Relaxed structures: R-3m KErTe2(10-11) on Pnma Ca2GeO4(100)

2 cells of KErTe2(10-11) on 2 of Ca2GeO4(100), with [1-210] along [01-1]; the film is strained by +0.9% and −3.4% in the plane and +0.5% along its normal. The learned potential PET-MAD placed the film on the substrate, for up to three pairs of terminations. DFT then relaxed up to 6 Å on each side of the interface, with the rest of the substrate held and the rest of the film rigid, and the same atoms of each slab alone.

The interface (32 Ca, 10 Er, 16 Ge, 10 K, 64 O and 20 Te atoms), relaxed in r2SCAN+rVV10:
152
Lattice="5.2371 6.7692 0 -5.2371 6.7692 0 0 0 56" pbc="T T F"
Ca -2.446 8.462 6.86
Ca 2.791 8.462 6.86
O -1.52 3.599 7.242
O -1.52 6.556 7.245
O 3.717 6.556 7.245
O -1.519 10.368 7.242
Ge -2.183 5.076 7.95
Ge 3.054 5.076 7.95
O -3.9 5.077 8.149
O 1.338 5.077 8.149
O -3.752 8.459 8.554
O 1.485 8.459 8.554
Ca 0.047 3.426 9.053
Ca -5.19 6.723 9.058
Ca 0.047 6.723 9.058
Ca 0.047 10.196 9.053
O -1.42 5.074 9.578
O 3.817 5.074 9.578
O -1.231 1.692 10.065
O -1.231 8.461 10.065
Ge -2.966 8.46 10.183
Ge 2.271 8.46 10.183
O 1.502 3.083 10.933
O -3.733 7.068 10.934
O 1.504 7.068 10.934
O 1.502 9.852 10.933
Ca -2.638 5.076 11.517
Ca 2.599 5.076 11.517
Ca -0.042 1.692 12.198
Ca -0.042 8.461 12.198
O -1.132 3.677 12.84
O -1.132 6.477 12.84
O 4.105 6.477 12.84
O -1.132 10.446 12.84
O -3.851 5.077 13.649
Ge -0.36 5.077 13.61
O 1.386 5.077 13.649
Ge -0.36 11.846 13.61
O 1.111 1.692 14.176
O 1.111 8.461 14.176
Ca -2.619 3.385 14.703
Ca 2.619 3.385 14.703
Ca -2.619 6.769 14.703
Ca 2.619 6.769 14.703
O -1.111 5.077 15.231
O -1.111 11.846 15.231
Ge 0.36 1.692 15.797
O -1.386 8.461 15.758
Ge 0.36 8.461 15.797
O 3.851 8.461 15.758
O 1.132 3.092 16.567
O -4.105 7.061 16.567
O 1.132 7.061 16.567
O 1.132 9.861 16.567
Ca 0.042 5.077 17.209
Ca 0.042 11.846 17.209
Ca -2.577 8.461 17.875
Ca 2.66 8.461 17.875
O -1.487 3.677 18.517
O -1.487 6.477 18.517
O 3.75 6.477 18.517
O -1.487 10.446 18.517
Ge -2.258 5.077 19.287
O 1.232 5.077 19.326
Ge 2.979 5.077 19.287
O 1.232 11.846 19.326
O -3.729 8.461 19.853
O 1.508 8.461 19.853
Ca 0 0 20.381
Ca 0 3.385 20.381
Ca 0 6.769 20.381
Ca 0 10.154 20.381
O -1.508 5.077 20.909
O 3.729 5.077 20.909
O -1.232 1.692 21.435
O -1.232 8.461 21.435
Ge -2.979 8.461 21.474
Ge 2.258 8.461 21.474
O 1.487 3.092 22.245
O -3.75 7.061 22.245
O 1.487 7.061 22.245
O 1.487 9.861 22.245
Ca -2.66 5.077 22.886
Ca 2.577 5.077 22.886
Ca -0.03 1.686 23.555
Ca -0.037 8.447 23.558
O -1.112 10.452 24.113
O -1.112 3.681 24.209
O -1.131 6.459 24.205
O 4.119 6.468 24.151
Ge -0.351 11.834 24.898
O -3.851 5.055 25.014
Ge -0.35 5.08 24.976
O 1.39 5.094 25.008
O 1.135 1.616 25.501
O 1.212 8.476 25.477
Ca -2.566 3.362 26.035
Ca 2.663 6.803 26.012
Ca -2.619 10.086 25.957
Ca -2.601 6.766 26.091
O -1.164 11.818 26.502
O -1.083 5.07 26.628
O -1.322 8.467 26.867
Ge 0.412 1.664 27.146
Ge 0.383 8.471 27.06
O 3.902 8.459 27.076
O 1.119 3.162 27.733
O 1.085 7.049 27.846
O 1.061 9.924 27.84
O -4.19 6.945 27.854
Ca 0.036 11.831 28.28
Ca 0.316 5.043 28.369
K 2.607 8.597 29.432
Te 3.174 5.546 30.685
Te 0.323 2.452 31.04
Er -4.862 6.503 32.175
Er -2.252 9.745 32.161
Te -1.95 6.847 32.875
Te 0.688 10.274 32.86
K 1.419 6.955 33.533
K -1.245 3.624 33.791
Te 2.109 3.749 34.856
Te 4.693 7.118 34.876
Er -0.244 10.97 35.736
Er -2.873 7.602 35.762
Te -2.674 4.748 36.754
Te -0.056 8.133 36.754
K 0.61 4.865 37.642
K 3.228 8.25 37.642
Te -3.956 8.37 38.529
Te -1.337 11.755 38.529
Er -3.733 5.526 39.543
Er -1.115 8.911 39.543
Te -0.888 6.071 40.56
Te 1.73 9.456 40.56
K -0.223 2.803 41.447
K 2.396 6.188 41.447
Te -4.789 6.308 42.334
Te -2.17 9.693 42.334
Er -1.948 6.849 43.349
Er 0.671 10.233 43.349
Te -1.658 3.908 44.244
Te 0.977 7.299 44.246
K 1.628 4.032 45.398
K 4.279 7.486 45.426
Te -2.858 7.548 46.224
Te -0.266 10.966 46.27
Er -2.504 4.598 47.012
Er 0.077 7.958 47.004
Te 0.055 5.293 48.321
Te 2.601 8.747 48.38
K 3.314 5.528 49.115

The strained slab of R-3m KErTe2(10-11) alone (10 Er, 10 K and 20 Te atoms), relaxed in r2SCAN+rVV10:
40
Lattice="5.2371 6.7692 0 -5.2371 6.7692 0 0 0 33.6" pbc="T T F"
K 2.419 8.875 7.231
Te 0.439 2.332 8.098
Te 3.105 5.663 8.052
Er -4.856 6.451 9.404
Er -2.261 9.813 9.405
Te -1.932 6.877 10.141
Te 0.714 10.231 10.105
K 1.415 6.927 10.921
K -1.163 3.62 10.953
Te 2.135 3.729 12.131
Te 4.734 7.104 12.126
Er -2.839 7.576 13.001
Er -0.21 10.958 13.012
Te -2.635 4.725 14.017
Te -0.017 8.11 14.017
K 0.649 4.842 14.904
K 3.267 8.227 14.904
Te -3.917 8.347 15.791
Te -1.299 11.732 15.791
Er -3.694 5.503 16.806
Er -1.076 8.888 16.806
Te -0.85 6.048 17.822
Te 1.769 9.433 17.822
K -0.184 2.78 18.71
K 2.435 6.165 18.71
Te -4.75 6.285 19.597
Te -2.131 9.67 19.597
Er -1.909 6.826 20.611
Er 0.71 10.21 20.611
Te -1.619 3.885 21.506
Te 1.016 7.276 21.509
K 1.667 4.009 22.66
K 4.318 7.463 22.688
Te -2.819 7.526 23.487
Te -0.228 10.943 23.532
Er -2.465 4.575 24.275
Er 0.115 7.935 24.266
Te 0.094 5.27 25.583
Te 2.64 8.724 25.642
K 3.353 5.505 26.377
